Relaxed point defects in Pt5Ge2 (C2/c)

Each is one defect in a periodic cell, named by the atoms that it adds and removes. Nearby atoms may have rearranged, and its site needn't be the most stable one. Unless it was free, the lattice is the bulk crystal's, which may come from another functional.

One interstitial H atom (Ge4HPt10), relaxed in r2SCAN with the lattice free:
15
Lattice="0.0023 -5.6348 0.0165 -5.4662 -8.4495 0.0047 0.7312 0.0215 -7.4594" pbc="T T T"
Pt -0.708 -7.038 -7.195
Pt -3.212 -9.77 -6.947
H -4.734 -10.505 -6.741
Pt -4.827 -13.549 -5.663
Ge -1.185 -3.418 -5.748
Ge -2.982 -6.247 -5.53
Pt -0.926 -6.963 -4.351
Pt -3.628 -9.899 -4.127
Pt -0.893 -4.252 -3.46
Pt -3.606 -7.201 -3.221
Ge -1.54 -7.937 -2.074
Pt -5.215 -9.032 -1.933
Ge -3.419 -10.756 -1.832
Pt -1.374 -4.373 -0.665
Pt -4.085 -7.055 -0.429
